Relaxed structures from a DFT study of a vacancy of O next to a vacancy of O in MgO (Fm-3m)

They can include metastable forms and reference structures, such as a clean host or a free molecule. Learned potentials proposed many of the starting structures, and made any amorphous part.

A periodic cell (Mg80O78, charge +1, net moment 1 μB), relaxed in HSE06:
158
Lattice="4.2019 8.4039 -8.4039 8.4039 8.4039 4.2019 8.4039 -8.4039 4.2019" pbc="T T T"
O 8.4 4.199 -6.3
Mg 4.205 6.303 -6.306
O 6.306 6.316 -6.317
Mg 8.404 6.294 -6.297
O 8.391 8.404 -6.305
Mg 8.404 10.514 -6.297
Mg 6.3 8.404 -6.221
O 8.398 2.099 -4.197
Mg 10.495 2.109 -4.203
O 2.104 4.206 -4.205
Mg 4.201 4.213 -4.207
O 6.299 4.201 -4.2
Mg 8.402 4.201 -4.201
O 10.506 4.2 -4.202
O 4.206 6.308 -4.206
Mg 6.303 6.298 -4.191
O 8.401 6.303 -4.202
Mg 10.503 6.302 -4.203
O 6.303 8.404 -4.189
Mg 8.409 8.404 -4.19
O 10.501 8.404 -4.204
O 8.401 10.505 -4.202
Mg 10.503 10.506 -4.203
O 10.506 12.608 -4.202
Mg 6.384 0 -2.102
O 8.415 0 -2.101
Mg 10.501 0 -2.095
O 12.62 0 -2.115
O 2.1 2.113 -2.103
O 6.287 2.088 -2.098
Mg 8.413 2.109 -2.1
O 10.51 2.099 -2.106
Mg 12.609 2.101 -2.105
O 14.71 2.089 -2.115
Mg 4.191 2.169 -2.091
O 4.201 4.216 -2.1
Mg 6.307 4.211 -2.099
O 8.402 4.2 -2.101
Mg 10.506 4.201 -2.102
O 12.609 4.202 -2.103
Mg 14.707 4.212 -2.096
O 16.804 4.206 -2.098
O 6.304 6.304 -2.098
Mg 8.405 6.302 -2.1
O 10.507 6.303 -2.101
Mg 12.605 6.297 -2.113
O 14.702 6.308 -2.097
Mg 16.805 6.305 -2.098
O 8.407 8.404 -2.098
Mg 10.499 8.404 -2.113
O 12.604 8.404 -2.115
Mg 14.712 8.404 -2.112
O 16.803 8.404 -2.097
Mg 8.405 10.506 -2.1
O 10.507 10.505 -2.101
Mg 12.605 10.511 -2.113
O 14.702 10.5 -2.097
Mg 16.805 10.503 -2.098
Mg 10.506 12.607 -2.102
O 12.609 12.607 -2.103
Mg 14.707 12.596 -2.096
Mg 12.608 8.404 -0.083
Mg 6.308 -2.109 0.002
O 8.403 -2.099 -0.004
Mg 10.507 -2.098 -0.003
Mg 4.245 0 0.047
O 6.299 0 -0.012
Mg 8.415 0 0.007
O 10.509 0 -0.004
Mg 12.6 0 0.01
O 4.203 2.113 0.002
Mg 6.308 2.109 0.002
O 8.403 2.099 -0.004
Mg 10.507 2.099 -0.003
O 12.61 2.097 -0.004
Mg 14.707 2.107 0.011
Mg 2.111 2.167 -0.01
Mg 4.209 4.226 0.008
O 6.304 4.205 -0.001
Mg 8.404 4.202 -0.001
O 10.507 4.199 -0.003
Mg 12.605 4.192 -0.005
O 14.703 4.203 0.002
Mg 16.806 4.203 0.001
Mg 6.304 6.305 0.001
O 8.407 6.306 0.002
Mg 10.503 6.294 -0.006
O 12.602 6.316 0.014
Mg 14.702 6.303 0.003
O 16.802 6.306 0.005
Mg 18.899 6.296 -0.001
Mg 8.394 8.404 -0.01
O 10.517 8.404 0.003
O 14.691 8.404 0.015
Mg 16.811 8.404 -0.006
O 18.897 8.404 -0.001
Mg 20.929 8.404 0.001
Mg 10.503 10.514 -0.006
O 12.602 10.492 0.014
Mg 14.702 10.505 0.003
Mg 6.302 -4.202 2.101
O 8.402 -4.199 2.101
Mg 10.497 -4.178 2.093
O 6.299 -2.097 2.099
Mg 8.402 -2.099 2.099
O 10.504 -2.096 2.098
Mg 12.606 -2.093 2.102
Mg 6.311 0 2.111
O 8.401 0 2.097
Mg 10.505 0 2.102
O 12.606 0 2.102
Mg 14.706 0 2.106
O 6.299 2.098 2.099
Mg 8.402 2.099 2.099
O 10.504 2.096 2.098
Mg 12.606 2.094 2.102
O 14.708 2.1 2.104
Mg 6.302 4.202 2.101
O 8.402 4.2 2.101
Mg 10.497 4.179 2.093
O 12.605 4.189 2.102
Mg 14.71 4.193 2.103
O 16.806 4.204 2.101
Mg 12.595 6.235 2.111
O 6.303 6.305 2.105
Mg 8.398 6.295 2.099
O 10.503 6.292 2.099
O 14.69 6.317 2.104
Mg 16.817 6.296 2.102
O 18.914 6.305 2.096
O 8.406 8.404 2.112
Mg 10.459 8.404 2.056
O 8.419 -6.316 4.198
Mg 8.4 -4.193 4.2
O 10.505 -4.189 4.201
O 8.402 -2.1 4.199
Mg 10.504 -2.094 4.2
O 12.606 -2.096 4.205
Mg 8.404 0 4.196
O 10.504 0 4.2
Mg 12.605 0 4.201
O 14.708 0 4.205
O 8.402 2.1 4.199
Mg 10.504 2.094 4.2
O 12.606 2.096 4.205
Mg 14.708 2.099 4.203
O 16.811 2.098 4.204
Mg 8.4 4.193 4.2
O 10.505 4.189 4.201
Mg 12.612 4.179 4.21
O 14.708 4.2 4.201
Mg 16.808 4.202 4.201
Mg 10.515 6.237 4.192
O 8.419 6.316 4.198
O 12.607 6.291 4.204
Mg 14.695 0 6.296
O 14.707 2.099 6.307
Mg 16.802 2.11 6.301

A periodic cell (Mg80O78), relaxed in HSE06:
158
Lattice="4.2019 8.4039 -8.4039 8.4039 8.4039 4.2019 8.4039 -8.4039 4.2019" pbc="T T T"
O 8.403 4.198 -6.3
Mg 4.203 6.304 -6.305
O 6.302 6.296 -6.296
Mg 8.403 6.301 -6.3
Mg 6.299 8.404 -6.284
O 8.408 8.404 -6.295
Mg 8.403 10.507 -6.3
O 8.404 2.101 -4.201
Mg 10.501 2.104 -4.202
O 12.598 2.108 -4.203
Mg 4.201 4.206 -4.204
O 6.302 4.201 -4.2
Mg 8.403 4.202 -4.201
O 10.503 4.204 -4.202
O 4.201 6.304 -4.201
Mg 6.302 6.301 -4.198
O 8.403 6.303 -4.201
Mg 10.504 6.303 -4.202
O 6.301 8.404 -4.199
Mg 8.405 8.404 -4.198
O 10.506 8.404 -4.2
O 8.403 10.505 -4.201
Mg 10.504 10.505 -4.202
O 10.503 12.604 -4.202
O 12.598 14.701 -4.203
Mg 6.322 0 -2.103
O 8.406 0 -2.101
Mg 10.501 0 -2.098
O 12.596 0 -2.092
O 2.092 2.12 -2.11
Mg 4.199 2.115 -2.098
O 6.309 2.108 -2.1
Mg 8.407 2.104 -2.1
O 10.504 2.101 -2.101
Mg 12.606 2.1 -2.103
O 14.706 2.108 -2.094
O 4.202 4.206 -2.101
Mg 6.304 4.205 -2.1
O 8.405 4.204 -2.101
Mg 10.505 4.202 -2.101
O 12.605 4.201 -2.103
Mg 14.706 4.206 -2.099
O 16.807 4.206 -2.098
O 6.302 6.304 -2.101
Mg 8.404 6.303 -2.101
O 10.505 6.303 -2.102
Mg 12.606 6.301 -2.105
O 14.707 6.304 -2.102
Mg 16.807 6.304 -2.1
Mg 6.302 8.404 -2.101
O 8.402 8.404 -2.103
Mg 10.503 8.404 -2.104
O 12.606 8.404 -2.103
Mg 14.71 8.404 -2.105
Mg 8.404 10.505 -2.101
O 10.505 10.505 -2.102
Mg 12.606 10.507 -2.105
O 14.707 10.504 -2.102
Mg 16.807 10.504 -2.1
Mg 10.505 12.606 -2.101
O 12.605 12.607 -2.103
Mg 14.706 12.602 -2.099
O 10.504 -4.198 -0.003
Mg 6.305 -2.103 0
O 8.404 -2.101 0.001
Mg 10.504 -2.1 -0.001
Mg 4.213 0 0.013
O 6.31 0 0.006
Mg 8.406 0 0.003
O 10.502 0 0.003
Mg 12.602 0 0.004
Mg 2.103 2.115 -0.003
O 4.21 2.12 0.009
Mg 6.305 2.104 0
O 8.404 2.101 0
Mg 10.504 2.101 -0.001
O 12.605 2.1 0.001
Mg 14.706 2.104 0.004
Mg 4.204 4.21 0.003
O 6.305 4.206 0
Mg 8.404 4.203 0
O 10.504 4.198 -0.003
Mg 12.605 4.198 -0.002
O 14.706 4.203 0.002
Mg 16.807 4.202 0.001
Mg 6.303 6.304 0
O 8.403 6.303 -0.002
Mg 10.505 6.301 -0.002
O 12.605 6.296 -0.007
Mg 14.705 6.304 0.002
O 16.808 6.303 0.001
Mg 18.905 6.3 0
Mg 8.399 8.404 -0.005
O 10.499 8.404 -0.008
Mg 12.609 8.404 -0.019
O 14.716 8.404 -0.009
Mg 16.811 8.404 -0.003
O 18.906 8.404 0
Mg 20.99 8.404 0.003
Mg 10.505 10.507 -0.002
O 12.605 10.512 -0.007
Mg 14.705 10.504 0.002
Mg 6.302 -4.201 2.101
O 8.401 -4.198 2.101
Mg 10.502 -4.194 2.098
O 6.303 -2.101 2.103
Mg 8.402 -2.1 2.101
O 10.504 -2.099 2.101
Mg 12.605 -2.1 2.101
Mg 6.306 0 2.106
O 8.405 0 2.104
Mg 10.504 0 2.102
O 12.605 0 2.101
O 6.303 2.101 2.103
Mg 8.402 2.101 2.101
O 10.504 2.099 2.101
Mg 12.605 2.1 2.101
O 14.706 2.1 2.101
Mg 6.302 4.202 2.101
O 8.401 4.199 2.101
Mg 10.502 4.194 2.098
O 12.606 4.198 2.101
Mg 14.708 4.199 2.102
O 16.809 4.201 2.101
O 6.302 6.303 2.101
Mg 8.401 6.301 2.101
O 10.496 6.284 2.092
Mg 12.602 6.289 2.104
O 14.713 6.297 2.102
Mg 16.811 6.3 2.101
O 18.908 6.303 2.101
O 8.396 8.404 2.095
Mg 10.493 8.404 2.088
Mg 8.401 -4.199 4.201
O 10.504 -4.198 4.202
O 8.404 -2.1 4.202
Mg 10.504 -2.1 4.202
O 12.606 -2.099 4.202
Mg 8.404 0 4.202
O 10.505 0 4.202
Mg 12.606 0 4.201
O 14.705 0 4.2
O 8.404 2.1 4.202
Mg 10.504 2.1 4.202
O 12.606 2.099 4.202
Mg 14.707 2.101 4.202
O 16.807 2.101 4.2
Mg 8.401 4.199 4.201
O 10.504 4.198 4.202
Mg 12.608 4.194 4.205
O 14.709 4.198 4.202
Mg 16.808 4.202 4.202
Mg 10.507 6.289 4.199
O 12.614 6.284 4.211
O 12.608 0 6.3
Mg 14.703 0 6.3
O 14.705 2.101 6.303
Mg 16.805 2.104 6.303

A periodic cell (Mg80O78, charge +1, net moment 1 μB), relaxed in DD-r2SCAN (33.3% exact exchange):
158
Lattice="4.1658 8.3316 -8.3316 8.3316 8.3316 4.1658 8.3316 -8.3316 4.1658" pbc="T T T"
Mg 4.168 6.249 -6.251
O 6.251 6.261 -6.261
O 8.328 4.162 -6.245
Mg 8.332 6.24 -6.241
Mg 6.245 8.332 -6.166
O 8.319 8.332 -6.249
Mg 8.332 10.424 -6.241
O 8.325 2.081 -4.16
Mg 10.404 2.09 -4.166
O 2.085 4.17 -4.168
Mg 4.164 4.176 -4.169
O 6.244 4.165 -4.163
Mg 8.329 4.165 -4.163
O 10.414 4.164 -4.165
Mg 12.492 4.174 -4.167
Mg 6.248 6.243 -4.154
O 8.328 6.249 -4.165
Mg 10.412 6.247 -4.166
O 4.169 6.253 -4.169
O 6.248 8.332 -4.151
Mg 8.336 8.332 -4.153
O 10.41 8.332 -4.167
O 8.328 10.415 -4.165
Mg 10.412 10.416 -4.166
O 10.415 12.5 -4.165
Mg 12.492 12.489 -4.167
Mg 6.329 0 -2.083
O 8.342 0 -2.081
Mg 10.41 0 -2.076
O 12.51 0 -2.095
O 2.079 2.096 -2.086
O 6.232 2.07 -2.078
Mg 8.339 2.09 -2.081
O 10.419 2.081 -2.087
Mg 12.5 2.083 -2.085
O 14.583 2.07 -2.096
Mg 4.154 2.15 -2.071
O 4.164 4.179 -2.081
Mg 6.251 4.175 -2.08
O 8.329 4.164 -2.082
Mg 10.414 4.165 -2.083
O 12.5 4.165 -2.084
Mg 14.58 4.176 -2.077
O 16.659 4.17 -2.079
O 6.249 6.25 -2.079
Mg 8.331 6.247 -2.081
O 10.416 6.249 -2.082
Mg 12.495 6.243 -2.093
O 14.574 6.253 -2.078
Mg 16.659 6.251 -2.079
O 8.334 8.332 -2.079
Mg 10.408 8.332 -2.093
O 12.495 8.332 -2.096
Mg 14.584 8.332 -2.092
O 16.658 8.332 -2.078
Mg 8.331 10.416 -2.081
O 10.416 10.415 -2.082
Mg 12.496 10.42 -2.093
O 14.574 10.41 -2.078
Mg 16.659 10.412 -2.079
Mg 10.414 12.499 -2.083
O 12.5 12.498 -2.084
Mg 14.579 12.488 -2.077
Mg 12.499 8.332 -0.082
Mg 6.253 -2.092 0.004
O 8.33 -2.081 -0.003
Mg 10.416 -2.08 -0.002
Mg 4.21 0 0.05
O 6.244 0 -0.01
Mg 8.342 0 0.008
O 10.417 0 -0.002
Mg 12.491 0 0.011
Mg 2.093 2.149 -0.009
O 4.168 2.096 0.004
Mg 6.253 2.092 0.003
O 8.33 2.081 -0.003
Mg 10.416 2.081 -0.002
O 12.501 2.079 -0.003
Mg 14.58 2.089 0.012
Mg 4.172 4.189 0.009
O 6.249 4.169 0.001
Mg 8.331 4.166 0
O 10.416 4.162 -0.002
Mg 12.496 4.156 -0.004
O 14.575 4.167 0.003
Mg 16.661 4.167 0.002
Mg 10.412 6.24 -0.005
Mg 14.575 6.249 0.004
Mg 18.736 6.242 0
Mg 6.249 6.251 0.002
O 8.334 6.252 0.003
O 12.493 6.262 0.015
O 16.656 6.251 0.006
Mg 8.321 8.332 -0.009
O 10.426 8.332 0.003
O 14.565 8.332 0.015
Mg 16.666 8.332 -0.005
O 18.733 8.332 0
Mg 20.748 8.332 0.002
Mg 10.412 10.424 -0.005
O 12.493 10.402 0.015
Mg 14.575 10.415 0.004
Mg 10.366 8.332 2.037
Mg 6.247 -4.166 2.084
O 8.329 -4.163 2.084
Mg 10.406 -4.143 2.076
O 6.244 -2.08 2.082
Mg 8.329 -2.081 2.083
O 10.413 -2.078 2.081
Mg 12.497 -2.076 2.085
Mg 6.256 0 2.094
O 8.328 0 2.081
Mg 10.414 0 2.085
O 12.497 0 2.085
Mg 14.579 0 2.089
O 6.244 2.08 2.082
Mg 8.329 2.081 2.083
O 10.413 2.078 2.081
Mg 12.497 2.076 2.085
O 14.581 2.082 2.087
Mg 10.406 4.143 2.076
Mg 6.247 4.166 2.084
O 8.329 4.163 2.084
O 12.495 4.153 2.085
Mg 14.583 4.157 2.086
O 16.661 4.168 2.084
Mg 8.325 6.24 2.081
O 10.411 6.236 2.08
Mg 12.485 6.182 2.094
Mg 16.671 6.242 2.085
O 6.248 6.251 2.088
O 14.563 6.262 2.087
O 18.75 6.251 2.079
O 8.333 8.332 2.095
O 8.346 -6.262 4.163
O 10.414 -4.153 4.166
O 8.329 -2.082 4.164
Mg 10.413 -2.076 4.165
O 12.497 -2.078 4.17
Mg 8.331 0 4.161
O 10.413 0 4.165
Mg 12.496 0 4.166
O 14.581 0 4.17
O 8.329 2.082 4.164
Mg 10.413 2.076 4.165
O 12.497 2.078 4.17
Mg 14.58 2.081 4.168
O 16.665 2.08 4.169
Mg 12.503 4.143 4.175
O 10.414 4.153 4.166
O 14.58 4.163 4.166
Mg 16.662 4.166 4.166
Mg 10.424 6.183 4.156
O 12.499 6.236 4.17
O 8.346 6.262 4.163
Mg 14.568 0 6.242
Mg 16.656 2.092 6.247
O 14.579 2.081 6.253

A periodic cell (Mg80O78), relaxed in DD-r2SCAN (33.3% exact exchange):
158
Lattice="4.1658 8.3316 -8.3316 8.3316 8.3316 4.1658 8.3316 -8.3316 4.1658" pbc="T T T"
Mg 4.166 6.249 -6.25
O 8.331 4.162 -6.245
O 6.248 6.242 -6.241
Mg 8.33 6.246 -6.246
Mg 6.245 8.332 -6.228
O 8.336 8.332 -6.24
Mg 8.33 10.417 -6.246
O 8.332 2.083 -4.165
Mg 10.411 2.086 -4.166
O 12.49 2.089 -4.166
Mg 4.165 4.169 -4.167
O 6.248 4.165 -4.164
Mg 8.33 4.166 -4.165
O 10.412 4.167 -4.165
O 4.165 6.25 -4.165
Mg 6.248 6.246 -4.162
O 8.331 6.249 -4.164
Mg 10.413 6.248 -4.165
O 6.247 8.332 -4.163
Mg 8.332 8.332 -4.162
O 10.415 8.332 -4.163
O 8.331 10.415 -4.164
Mg 10.413 10.415 -4.165
O 10.412 12.496 -4.165
O 12.49 14.574 -4.166
Mg 6.268 0 -2.085
O 8.333 0 -2.082
Mg 10.411 0 -2.08
O 12.488 0 -2.074
O 2.073 2.102 -2.092
Mg 4.162 2.098 -2.079
O 6.255 2.089 -2.081
Mg 8.334 2.086 -2.082
O 10.413 2.083 -2.083
Mg 12.498 2.082 -2.084
O 14.58 2.09 -2.075
O 4.165 4.17 -2.083
Mg 6.25 4.169 -2.082
O 8.332 4.167 -2.082
Mg 10.414 4.166 -2.083
O 12.497 4.165 -2.084
Mg 14.58 4.169 -2.08
O 16.663 4.17 -2.08
O 6.248 6.25 -2.082
Mg 8.332 6.248 -2.082
O 10.414 6.249 -2.084
Mg 12.497 6.246 -2.086
O 14.58 6.25 -2.083
Mg 16.662 6.249 -2.081
O 8.33 8.332 -2.084
Mg 10.413 8.332 -2.086
O 12.498 8.332 -2.085
Mg 14.583 8.332 -2.086
Mg 8.332 10.415 -2.082
O 10.414 10.415 -2.084
Mg 12.497 10.417 -2.086
O 14.58 10.414 -2.083
Mg 16.662 10.414 -2.081
Mg 10.414 12.498 -2.083
O 12.497 12.498 -2.084
Mg 14.58 12.494 -2.08
O 10.414 -4.162 -0.002
Mg 6.25 -2.085 0.001
O 8.332 -2.083 0.001
Mg 10.414 -2.082 0
Mg 4.178 0 0.014
O 6.256 0 0.007
Mg 8.334 0 0.004
O 10.412 0 0.003
Mg 12.493 0 0.004
Mg 2.086 2.098 -0.003
O 4.174 2.102 0.01
Mg 6.25 2.086 0.001
O 8.332 2.083 0.001
Mg 10.414 2.082 0
O 12.496 2.082 0.001
Mg 14.579 2.085 0.004
Mg 4.168 4.174 0.003
O 6.25 4.17 0.001
Mg 8.331 4.166 0
O 10.414 4.162 -0.002
Mg 12.497 4.162 -0.001
O 14.58 4.167 0.002
Mg 16.662 4.166 0.001
Mg 6.249 6.249 0
O 8.33 6.249 -0.001
Mg 10.414 6.246 -0.002
O 12.497 6.242 -0.006
Mg 14.579 6.249 0.002
O 16.663 6.249 0.001
Mg 18.742 6.246 0
Mg 8.327 8.332 -0.005
O 10.409 8.332 -0.008
Mg 12.5 8.332 -0.019
O 14.589 8.332 -0.008
Mg 16.666 8.332 -0.002
O 18.743 8.332 0
Mg 20.808 8.332 0.003
Mg 10.414 10.417 -0.002
O 12.497 10.421 -0.006
Mg 14.579 10.414 0.002
Mg 6.248 -4.165 2.084
O 8.329 -4.162 2.083
Mg 10.411 -4.158 2.081
O 6.249 -2.083 2.085
Mg 8.33 -2.082 2.084
O 10.414 -2.081 2.084
Mg 12.497 -2.082 2.083
Mg 6.252 0 2.089
O 8.332 0 2.086
Mg 10.413 0 2.084
O 12.496 0 2.084
Mg 14.579 0 2.083
O 6.249 2.083 2.085
Mg 8.33 2.082 2.084
O 10.414 2.081 2.084
Mg 12.497 2.082 2.083
O 14.579 2.082 2.083
Mg 6.248 4.165 2.084
O 8.329 4.162 2.083
Mg 10.411 4.158 2.081
O 12.497 4.162 2.083
Mg 14.581 4.163 2.084
O 16.664 4.164 2.083
O 6.247 6.249 2.083
Mg 8.329 6.246 2.083
O 10.405 6.229 2.074
Mg 12.493 6.234 2.087
O 14.587 6.242 2.084
Mg 16.666 6.246 2.084
O 18.745 6.249 2.083
O 8.323 8.332 2.077
Mg 10.401 8.332 2.07
Mg 8.329 -4.163 4.166
O 10.414 -4.162 4.166
O 8.331 -2.082 4.166
Mg 10.414 -2.082 4.166
O 12.497 -2.081 4.166
Mg 8.332 0 4.167
O 10.415 0 4.166
Mg 12.497 0 4.165
O 14.578 0 4.164
O 8.331 2.082 4.166
Mg 10.414 2.082 4.166
O 12.497 2.081 4.166
Mg 14.581 2.082 4.166
O 16.662 2.083 4.164
Mg 8.329 4.163 4.166
O 10.414 4.162 4.166
Mg 12.499 4.158 4.169
O 14.582 4.162 4.167
Mg 16.663 4.165 4.166
Mg 10.417 6.234 4.163
O 12.506 6.229 4.176
O 12.499 0 6.247
Mg 14.577 0 6.246
O 14.579 2.083 6.249
Mg 16.66 2.086 6.249

A periodic cell (Mg80O78, charge +1, net moment 1 μB), relaxed in r2SCAN:
158
Lattice="4.2038 8.4076 -8.4076 8.4076 8.4076 4.2038 8.4076 -8.4076 4.2038" pbc="T T T"
O 8.404 4.201 -6.303
Mg 4.207 6.306 -6.308
O 6.308 6.318 -6.319
Mg 8.408 6.297 -6.299
O 8.395 8.408 -6.307
Mg 8.408 10.518 -6.299
Mg 6.302 8.408 -6.224
O 8.402 2.1 -4.199
Mg 10.5 2.109 -4.204
O 2.104 4.207 -4.206
Mg 4.203 4.214 -4.208
O 6.301 4.203 -4.202
Mg 8.406 4.203 -4.202
O 10.51 4.202 -4.203
O 4.208 6.31 -4.207
Mg 6.306 6.3 -4.192
O 8.405 6.306 -4.203
Mg 10.508 6.304 -4.204
O 6.306 8.408 -4.19
Mg 8.412 8.408 -4.192
O 10.506 8.408 -4.206
O 8.405 10.51 -4.203
Mg 10.508 10.511 -4.204
O 10.51 12.614 -4.203
Mg 6.385 0 -2.103
O 8.419 0 -2.101
Mg 10.505 0 -2.096
O 12.624 0 -2.114
O 2.099 2.113 -2.104
O 6.29 2.089 -2.098
Mg 8.416 2.109 -2.101
O 10.514 2.1 -2.106
Mg 12.615 2.102 -2.105
O 14.716 2.09 -2.115
Mg 4.193 2.167 -2.092
O 4.202 4.217 -2.101
Mg 6.309 4.213 -2.099
O 8.406 4.202 -2.101
Mg 10.51 4.203 -2.103
O 12.615 4.203 -2.103
Mg 14.713 4.214 -2.097
O 16.812 4.207 -2.099
O 6.307 6.307 -2.099
Mg 8.408 6.304 -2.1
O 10.511 6.306 -2.101
Mg 12.61 6.3 -2.113
O 14.708 6.31 -2.097
Mg 16.812 6.308 -2.099
O 8.41 8.408 -2.099
Mg 10.504 8.408 -2.113
O 12.61 8.408 -2.115
Mg 14.718 8.408 -2.112
O 16.811 8.408 -2.098
Mg 8.408 10.511 -2.1
O 10.511 10.509 -2.101
Mg 12.61 10.515 -2.113
O 14.708 10.505 -2.097
Mg 16.812 10.507 -2.099
Mg 10.51 12.613 -2.103
O 12.615 12.612 -2.103
Mg 14.713 12.601 -2.097
Mg 12.614 8.408 -0.081
Mg 6.311 -2.11 0.003
O 8.407 -2.1 -0.003
Mg 10.511 -2.1 -0.002
Mg 4.248 0 0.048
O 6.302 0 -0.011
Mg 8.418 0 0.008
O 10.513 0 -0.003
Mg 12.606 0 0.011
O 4.205 2.113 0.003
Mg 6.311 2.11 0.003
O 8.407 2.1 -0.003
Mg 10.511 2.1 -0.002
O 12.615 2.098 -0.004
Mg 14.713 2.107 0.012
Mg 2.112 2.166 -0.009
Mg 4.21 4.227 0.008
O 6.306 4.206 0
Mg 8.407 4.204 0
O 10.512 4.201 -0.002
Mg 12.61 4.194 -0.004
O 14.709 4.204 0.002
Mg 16.813 4.205 0.002
Mg 6.306 6.308 0.002
O 8.41 6.309 0.003
Mg 10.508 6.297 -0.006
O 12.608 6.318 0.014
Mg 14.709 6.306 0.004
O 16.809 6.308 0.005
Mg 18.907 6.299 0
Mg 8.398 8.408 -0.01
O 10.521 8.408 0.002
O 14.699 8.408 0.014
Mg 16.819 8.408 -0.005
O 18.905 8.408 0
Mg 20.94 8.408 0.002
Mg 10.508 10.518 -0.006
O 12.608 10.497 0.014
Mg 14.709 10.51 0.004
Mg 6.305 -4.204 2.103
O 8.406 -4.201 2.103
Mg 10.502 -4.181 2.094
O 6.302 -2.099 2.1
Mg 8.406 -2.1 2.101
O 10.508 -2.097 2.099
Mg 12.611 -2.095 2.104
Mg 6.314 0 2.113
O 8.405 0 2.099
Mg 10.509 0 2.103
O 12.612 0 2.104
Mg 14.712 0 2.108
O 6.302 2.099 2.1
Mg 8.406 2.1 2.101
O 10.508 2.097 2.099
Mg 12.611 2.095 2.104
O 14.714 2.101 2.105
Mg 6.305 4.204 2.103
O 8.406 4.201 2.103
Mg 10.502 4.181 2.094
O 12.61 4.191 2.103
Mg 14.716 4.195 2.105
O 16.813 4.206 2.103
Mg 12.601 6.24 2.112
O 6.305 6.307 2.106
Mg 8.401 6.298 2.1
O 10.507 6.294 2.099
O 14.697 6.319 2.106
Mg 16.824 6.299 2.103
O 18.922 6.308 2.098
O 8.41 8.408 2.113
Mg 10.463 8.408 2.056
O 8.422 -6.319 4.201
Mg 8.403 -4.195 4.202
O 10.51 -4.191 4.203
O 8.405 -2.101 4.201
Mg 10.508 -2.095 4.203
O 12.611 -2.097 4.207
Mg 8.407 0 4.199
O 10.508 0 4.203
Mg 12.61 0 4.203
O 14.715 0 4.208
O 8.405 2.101 4.201
Mg 10.508 2.095 4.203
O 12.611 2.097 4.207
Mg 14.714 2.1 4.206
O 16.818 2.099 4.206
Mg 8.403 4.195 4.202
O 10.51 4.191 4.203
Mg 12.618 4.181 4.212
O 14.714 4.201 4.204
Mg 16.815 4.204 4.204
Mg 10.519 6.242 4.194
O 8.422 6.318 4.201
O 12.613 6.294 4.207
Mg 14.701 0 6.299
O 14.713 2.1 6.31
Mg 16.809 2.11 6.304
